Relaxed structures: amorphous Ge19Ga13S68

A learned potential made each cell by melting and quenching, and set its density. DFT then relaxed only the atoms.

A cell of the glass (Ga10Ge15S54), relaxed in r2SCAN-D3:
79
Lattice="12.9696 0 0 0 12.9696 0 0 0 12.9696" pbc="T T T"
S 1.725 11.28 0.023
S 0.102 7.854 0.079
S 10.991 12.113 0.219
S 9.986 5.454 0.301
S 6.263 7.928 0.281
Ga 3.643 1.92 0.686
Ge 4.095 8.004 0.756
S 6.422 11.321 0.836
S 3.273 5.963 0.994
Ge 12.761 11.143 1.076
S 5.536 3.022 1.337
S 11.781 2.333 1.505
S 1.841 2.969 1.453
S 12.628 8.996 1.731
Ga 10.342 0.64 1.766
S 8.261 1.081 2.233
Ge 4.785 4.859 2.239
S 3.35 12.93 2.282
Ge 4.921 11.134 2.398
S 3.582 9.31 2.495
Ga 7.694 11.944 2.689
S 6.49 6.106 2.953
Ge 11.711 3.357 3.402
S 12.813 11.85 3.413
Ga 2.378 2.682 3.555
S 11.798 5.568 3.578
S 9.561 10.81 3.599
S 10.852 12.394 3.805
S 3.294 4.75 4.037
S 3.716 0.937 4.088
S 6.073 11.417 4.234
S 9.936 2.96 4.653
S 0.414 2.547 4.833
S 6.798 3.094 4.806
Ge 6.888 5.256 4.988
Ge 10.431 5.029 5.287
S 8.74 6.396 5.627
S 0.279 8.504 5.595
Ge 2.656 8.53 5.776
Ga 0.308 10.672 5.771
Ge 3.872 4.592 6.25
S 2.527 11.039 6.225
S 5.491 6.066 6.556
Ge 0.488 3.905 6.74
S 11.991 12.224 6.787
Ga 6.353 2.457 6.944
S 1.964 5.574 6.865
S 4.08 2.603 7.084
S 11.593 5.031 7.2
S 6.89 0.243 7.308
S 1.052 2.383 8.179
S 3.296 8.353 8.154
S 10.395 1.67 8.27
Ge 2.431 10.323 8.421
S 7.4 3.694 8.518
Ge 12.23 11.649 8.883
S 9.776 9.44 8.964
S 0.367 9.784 9.186
S 7.304 0.204 9.304
Ge 8.571 2.082 9.432
Ga 12.205 2.212 9.461
S 3.439 11.831 9.605
S 9.55 5.735 9.734
S 10.121 11.255 9.739
S 5.972 6.417 10.033
S 11.078 7.013 10.067
S 6.61 9.941 10.249
S 12.836 0.177 10.459
Ga 8.482 8.904 10.877
S 12.318 3.807 11.037
S 7.763 6.359 11.013
Ge 5.462 8.348 11.181
Ga 2.091 12.698 11.218
S 3.481 1.453 11.514
S 8.808 2.488 11.628
Ge 10.252 4.151 11.575
S 3.342 8.61 11.664
Ga 10.962 7.36 12.435
S 9.538 9.05 12.775

A cell of the glass (Ga10Ge15S53), relaxed in r2SCAN-D3:
78
Lattice="12.9128 0 0 0 12.9128 0 0 0 12.9128" pbc="T T T"
S 11.704 5.951 0.069
Ge 3.531 7.937 0.126
S 10.754 2.784 0.361
Ge 2.275 5.353 0.541
Ga 5.76 10.844 0.581
S 4.415 5.931 0.732
S 1.436 7.417 0.7
S 7.793 10.017 0.749
S 10.827 12.221 0.828
Ga 0.005 11.583 1.212
S 8.298 5.546 1.268
Ge 12.147 4.17 1.437
S 4.051 9.645 1.402
Ga 3.269 0.863 1.879
Ge 6.151 1.746 1.916
S 1.332 3.97 2.082
S 5.329 12.533 2.157
S 11.071 8.643 2.559
S 1.253 0.053 2.665
S 8.14 1.928 2.808
S 4.333 2.65 2.803
Ga 8.491 4.179 3.03
Ga 10.575 11.759 2.958
S 12.357 10.218 3.205
S 11.006 4.568 3.364
S 6.638 8.193 3.628
S 8.483 11.197 3.727
S 10.316 7.956 4.303
S 10.844 0.622 4.415
Ge 8.395 9.109 4.626
Ga 0.225 0.574 4.814
S 4.014 6.081 4.948
S 7.592 4.767 4.989
Ge 6.228 6.491 5.021
S 0.962 2.657 5.226
Ge 12.148 3.997 5.293
Ga 9.189 12.384 5.72
S 7.264 0.43 6.3
S 12.82 5.846 6.324
S 0.819 11.941 6.33
S 10.406 3.522 6.551
S 8.269 9.572 6.813
S 10.041 10.646 6.848
Ge 4.098 6.826 7.055
S 6.311 7.112 7.153
S 2.921 8.646 7.586
S 1.252 0.373 7.916
Ge 11.309 5.143 7.85
S 9.888 6.838 8.048
Ga 7.717 1.041 8.349
S 9.951 1.248 8.665
S 3.382 5.524 8.72
S 6.57 2.719 9.313
S 2.233 12.164 9.29
S 4.689 1.9 9.531
S 12.105 4.022 9.546
Ge 2.537 7.463 9.45
S 11.794 10.779 9.52
S 6.926 11.773 9.82
S 0.403 7.578 9.978
Ge 10.742 12.659 9.997
Ge 9.087 6.862 10.128
S 7.131 7.894 10.274
S 8.762 11.263 10.469
S 8.858 4.708 10.742
Ge 0.529 11.723 10.733
Ga 0.142 5.538 10.875
S 3.829 8.579 10.933
S 12.358 0.722 11.169
S 5.36 11.905 11.351
S 1.949 4.399 11.511
S 10.282 8.112 11.52
Ge 4.829 1.259 11.66
Ga 8.29 9.124 11.734
S 1.236 10.649 12.522
S 2.857 1.073 12.569
S 6.517 2.252 12.663
Ge 9.749 4.722 12.739

A cell of the glass (Ga10Ge15S53), relaxed in r2SCAN-D3:
78
Lattice="12.9128 0 0 0 12.9128 0 0 0 12.9128" pbc="T T T"
S 2.318 8.398 0.177
Ga 0.199 11.207 0.163
S 3.263 1.904 0.553
S 11.854 4.399 0.736
S 0.885 7.043 0.716
Ga 11.65 2.169 1.127
S 5.763 11.985 1.146
Ge 5.297 1.278 1.176
S 4.46 5.31 1.242
S 8.205 5.161 1.33
S 7.516 7.093 1.382
Ga 9.463 8.194 1.398
S 9.069 10.422 1.603
S 9.782 1.292 2.108
Ge 3.632 3.481 2.116
S 0.41 0.996 2.177
S 12.677 10.386 2.305
Ge 12.87 8.093 2.438
S 10.908 7.155 2.783
S 1.809 4.248 3.095
S 5.171 2.207 3.211
Ge 5.433 11.408 3.262
S 3.195 11.791 3.504
Ge 8.32 10.417 3.685
Ge 0.808 2.374 3.801
S 6.258 9.446 3.855
Ge 10.097 2.045 4.143
Ga 1.292 10.257 4.065
S 7.301 12.609 4.065
S 1.328 8.055 4.201
S 8.481 3.543 4.274
S 11.889 3.256 4.706
S 9.946 10.002 5.054
S 2.267 1.895 5.444
S 5.133 4.715 5.366
Ge 2.579 12.647 5.597
S 0.695 11.54 5.777
S 10.063 0.589 5.898
S 8.883 4.27 6.172
Ge 7.979 0.005 6.306
S 8.195 7.533 6.63
Ga 6.766 3.864 6.691
S 4.265 11.919 6.8
Ga 9.031 9.581 7.127
Ge 4.4 5.751 7.174
S 6.866 1.596 7.455
S 4.767 7.935 7.467
S 2.275 5.459 7.658
S 7.584 11.277 7.665
Ga 4.776 0.731 8.135
S 3.735 2.66 8.071
Ge 6.75 7.274 8.228
S 6.096 5.058 8.59
S 10.051 5.839 8.646
S 10.477 9.439 8.898
S 2.73 9.994 9.613
S 1.117 0.497 9.719
S 10.871 4.433 9.875
Ge 2.337 5.811 9.879
Ge 9.603 7.685 9.917
Ga 2.784 2.024 9.967
S 0.513 6.963 10.148
S 7.387 7.968 10.231
S 4.44 0.29 10.455
Ge 2.529 11.931 10.579
S 4.2 6.595 10.74
Ga 1.394 8.848 11.028
S 9.286 3.856 11.056
S 5.885 3.175 11.241
S 2.202 3.909 11.197
S 12.325 9.872 11.504
S 11.63 1.368 11.872
Ga 4.36 4.692 12.004
S 10.425 7.288 12.107
S 11.199 12.391 12.339
S 6.848 2.282 12.808
Ge 9.929 5.112 12.789
S 2.323 11.795 12.806

A cell of the glass (Ga10Ge15S53), relaxed in r2SCAN-D3:
78
Lattice="12.9128 0 0 0 12.9128 0 0 0 12.9128" pbc="T T T"
S 6.737 4.993 0.093
Ge 4.386 10.54 0.152
S 7.611 8.71 0.474
S 9.379 0.818 0.568
Ga 3.276 0.61 1.241
S 0.319 9.312 1.257
S 6.069 11.694 1.297
Ge 5.304 3.815 1.35
Ga 6.926 6.864 1.362
S 4.035 8.943 1.611
S 3.379 4.812 1.899
S 1.657 1.972 1.988
S 9.798 10.812 1.972
S 10.465 12.842 2.025
S 10.559 7.305 2.502
S 5.021 12.797 2.586
Ge 11.643 9.219 2.72
Ga 2.08 9.404 2.713
S 6.292 2.922 3.141
S 2.674 3.334 3.138
S 1.788 11.56 3.427
S 6.309 6.682 3.459
S 8.495 10.53 3.497
S 9.339 4.547 3.696
S 2.189 7.603 4.124
Ge 7.186 4.746 4.19
Ge 10.214 6.43 4.559
S 11.948 9.865 4.757
S 4.672 10.155 4.978
S 12.262 5.952 5.32
Ga 9.756 9.754 5.301
Ge 2.816 11.385 5.361
Ge 3.268 8.542 5.784
S 8.959 7.693 5.854
S 2.979 0.534 6.131
S 7.234 4.803 6.404
S 12.713 2.738 6.838
S 1.872 9.971 6.816
S 9.392 11.356 6.901
S 6.393 1.194 6.973
S 3.656 3.799 7.144
S 4.582 7.404 7.147
Ge 12.509 4.917 7.3
Ga 5.84 3.326 7.357
Ge 4.548 0.28 7.713
S 1.273 6.355 7.965
Ge 3.415 5.737 8.139
S 4.896 11.07 8.097
S 11.208 8.504 8.351
Ge 9.771 10.122 8.624
S 0.477 12.75 8.654
S 10.85 5.092 8.772
Ge 12.453 1.869 8.896
S 7.707 9.515 9.409
S 3.676 1.159 9.621
S 10.402 1.36 9.617
S 6.706 3.332 9.704
Ga 6.051 11.135 10.005
S 0.731 3.244 10.214
S 4.027 5.924 10.318
S 8.243 6.263 10.393
Ga 12.2 8.37 10.392
Ga 6.184 5.423 10.587
S 10.368 11.194 10.628
Ge 12.768 11.816 10.566
Ge 5.525 1.657 10.693
Ge 11.982 4.689 10.692
S 0.933 9.924 10.674
S 6.99 0.038 10.961
S 4.954 9.563 11.207
Ga 8.253 8.291 11.283
S 12.82 6.558 11.546
S 10.479 9.389 11.7
Ga 10.92 1.574 11.858
S 12.737 0.226 12.302
S 10.821 3.789 12.333
S 4.511 2.301 12.719
S 2.783 11.966 12.67

A cell of the glass (Ga10Ge15S54), relaxed in r2SCAN-D3:
79
Lattice="12.9696 0 0 0 12.9696 0 0 0 12.9696" pbc="T T T"
S 10.781 1.765 0.248
S 2.672 7.711 0.413
Ga 0.659 8.323 1.03
S 1.001 2.305 1.11
S 12.16 3.102 1.332
S 1.014 10.822 1.408
Ge 11.93 11.82 1.355
S 7.201 12.503 1.366
Ge 6.215 6.098 1.459
S 10.27 10.416 1.513
S 4.394 1.606 1.778
S 6.571 8.289 1.867
S 8.662 0.265 2.699
S 4.469 5.318 2.696
Ge 5.154 3.247 3.092
S 7.418 3.357 3.076
S 0.235 7.494 3.138
S 12.204 12.884 3.294
S 3.128 9.87 3.629
Ge 0.978 11.455 3.631
S 7.83 1.568 4.007
Ge 1.656 8.4 4.507
S 5.412 12.207 4.644
S 9.337 7.68 4.814
S 10.869 4.324 5.05
S 4.356 2.874 5.152
S 1.922 0.131 5.294
S 0.208 10.101 5.382
Ga 4.557 10.238 5.428
S 5.93 8.486 5.598
Ge 4.22 0.717 5.69
S 8.506 11.159 5.801
Ge 9.528 5.851 6.044
S 2.549 7.112 5.993
Ge 8.032 8.99 6.136
S 7.399 5.143 6.312
Ge 1.436 11.451 6.825
Ge 11.853 4.324 7.053
S 10.11 11.443 7.056
S 3.309 10.41 7.425
S 1.087 4.585 7.479
S 4.642 0.503 7.828
S 10.73 6.054 7.891
Ga 2.281 8.23 8.004
S 8.256 2.069 8.109
S 11.655 2.431 8.227
S 0.084 8.61 8.201
Ge 7.443 4.128 8.281
S 8.488 8.537 8.269
S 0.151 12.26 8.32
Ge 9.133 10.598 8.914
Ge 0.48 3.316 9.206
S 5.266 4.136 9.192
Ga 4.214 2.075 9.388
S 7.132 11.411 9.368
Ga 0.061 10.309 9.645
S 3.403 7.464 9.737
S 8.32 5.358 9.879
S 1.979 1.804 10.021
S 8.687 1.814 10.11
S 10.781 10.691 10.5
Ga 7.277 0.195 10.772
S 12.96 4.367 11.071
Ga 6.542 4.853 11.085
S 4.992 0.82 11.235
S 1.627 10.696 11.184
Ga 3.003 8.889 11.476
S 8.481 8.312 11.687
S 5.051 10.09 11.947
Ga 1.583 3.135 12.027
S 3.597 4.115 12.203
S 5.493 6.543 12.254
S 11.926 0.288 12.548
S 12.083 7.884 12.457
Ga 10.372 9.303 12.488
Ge 6.506 8.627 12.594
S 8.271 12.259 12.635
Ge 4.961 2.513 12.786
S 6.968 3.414 12.806

A cell of the glass (Ga10Ge15S53), relaxed in r2SCAN-D3:
78
Lattice="12.9128 0 0 0 12.9128 0 0 0 12.9128" pbc="T T T"
S 3.6 1.881 0.228
Ge 9.853 5.121 0.161
Ge 6.824 6.798 0.173
S 8.546 10.366 0.237
Ga 2.212 0.231 0.685
S 10.859 7.053 0.665
S 7.801 4.971 1.023
S 12.165 10.333 1.087
S 11.165 3.804 1.404
S 1.464 5.88 1.592
S 6.347 8.476 1.628
S 2.767 11.176 1.721
Ge 12.167 5.739 1.941
Ga 9.878 10.793 1.927
S 0.422 0.739 2.02
S 4.496 7.969 2.381
Ge 0.738 11.539 2.451
S 9.956 12.903 2.822
S 4.829 0.876 3.106
S 6.781 1.617 3.283
S 5.354 4.643 3.328
S 9.984 9.13 3.46
Ga 1.452 5.717 3.825
Ga 5.192 6.734 4.119
S 6.874 11.079 4.11
S 12.163 6.06 4.151
Ge 8.229 12.84 4.152
S 1.917 3.454 4.435
S 0.291 10.62 4.542
Ge 6.546 3.466 4.756
Ge 8.277 9.443 4.781
S 4.041 0.339 4.891
S 8.665 4.112 4.981
S 7.174 7.417 5.097
S 2.85 6.946 5.234
S 11.69 2.134 5.268
S 2.118 10.425 5.394
Ga 3.489 2.338 5.843
S 8.594 0.562 6.243
Ge 9.685 2.531 6.22
Ge 0.531 3.165 6.188
S 5.449 3.202 6.614
S 8.874 9.634 6.872
S 1.991 11.633 7.153
S 0.016 5.092 7.281
Ge 1.887 6.495 7.254
S 1.902 1.976 7.44
Ga 7.799 7.714 7.445
S 0.89 8.404 7.805
S 9.574 6.503 8.159
S 3.483 10.985 8.306
S 9.923 2.791 8.393
S 5.849 7.809 8.545
S 3.112 5.518 8.77
S 6.677 12.117 8.868
Ge 9.032 4.688 9.286
S 4.339 1.58 9.582
S 6.867 4.421 9.6
Ga 1.112 4.878 9.652
S 8.167 11.131 9.726
Ge 0.595 8.306 10.057
Ge 6.419 6.519 10.235
S 11.826 9.825 10.276
Ge 5.675 0.218 10.721
S 0.842 2.987 10.745
S 12.753 6.377 10.72
Ga 2.889 10.86 10.678
Ga 2.855 2.215 11.104
S 10.248 4.159 11.1
S 2.4 8.764 11.207
S 8.107 7.472 11.377
S 1.279 12.38 11.433
S 10.806 0.078 11.633
S 4.809 11.347 11.712
Ga 8.68 12.145 11.824
S 7.297 1.031 11.933
S 4.964 6.329 11.917
Ge 12.201 11.326 11.871
